Relaxed point defects in Ta2NbC2 (C2/c)

Each is one defect in a periodic cell, named by the atoms that it adds and removes. Nearby atoms may have rearranged, and its site needn't be the most stable one. Unless it was free, the lattice is the bulk crystal's, which may come from another functional.

One interstitial C atom (C29Nb14Ta28), relaxed in r2SCAN with the lattice free:
71
Lattice="-0.0004 -9.3286 -0.0038 -8.9902 -0.0025 -5.1177 1.1107 4.6602 -10.2101" pbc="T T T"
C -7.464 -5.485 -12.783
C -4.719 -3.923 -12.8
C -4.75 -0.799 -12.798
C -7.428 0.772 -12.781
Nb -6.586 -3.979 -11.538
Ta -3.87 -2.349 -11.528
Ta -6.584 -0.718 -11.533
Nb -3.85 0.686 -11.523
Ta -6.568 2.317 -11.505
Ta -3.851 3.939 -11.521
C -5.682 -5.458 -10.244
C -2.984 -3.922 -10.244
C -0.239 -2.36 -10.24
C -8.404 -0.801 -10.248
C -2.954 -0.795 -10.242
C -5.711 0.742 -10.24
C -0.254 0.751 -10.236
C -0.224 3.857 -10.241
Nb -7.55 -5.398 -8.976
Nb -2.093 -5.416 -8.961
Ta -4.812 -3.995 -8.972
Ta 0.637 -3.99 -8.978
Ta -7.539 -2.371 -8.962
Ta -2.009 -2.368 -9.015
Nb -4.811 -0.74 -8.971
Nb 0.639 -0.737 -8.963
Ta -7.55 0.663 -8.975
Ta -2.093 0.683 -8.958
Ta -4.816 2.295 -8.956
Ta 0.657 2.297 -8.95
C -3.942 -5.459 -7.693
C -6.638 -3.923 -7.695
C -1.18 -3.92 -7.692
C -6.668 -0.796 -7.694
C -1.212 -0.795 -7.686
C -3.911 0.742 -7.69
Ta -8.571 -7.014 -6.373
Ta -3.04 -7.012 -6.426
Ta -5.768 -5.388 -6.416
Ta -0.311 -5.386 -6.414
Nb -8.487 -3.966 -6.426
Nb -3.03 -3.984 -6.411
Ta -5.763 -2.349 -6.428
Ta -0.315 -2.346 -6.383
Ta -8.486 -0.737 -6.426
Ta -3.029 -0.717 -6.409
Nb -5.768 0.686 -6.413
Nb -0.312 0.691 -6.409
C -7.625 -8.588 -5.146
C -7.595 -5.461 -5.144
C -2.144 -5.464 -5.139
C -4.898 -3.925 -5.144
C 0.554 -3.916 -5.131
C -4.868 -0.796 -5.144
C -2.175 0.747 -5.136
Ta -6.709 -7.034 -3.859
Ta -1.275 -7.034 -3.887
Nb -3.993 -5.403 -3.85
Ta -6.728 -3.993 -3.863
Ta -1.279 -3.994 -3.856
Ta -4.011 -2.371 -3.879
Nb -6.73 -0.74 -3.861
Nb -1.277 -0.743 -3.857
Ta -3.995 0.664 -3.851
C -0.409 -5.46 -2.578
C -3.116 -3.897 -2.605
C -3.151 -0.826 -2.603
C -0.377 0.743 -2.58
Nb -2.229 -8.643 -1.307
Ta -2.226 -5.39 -1.292
Ta -2.246 -2.349 -1.317
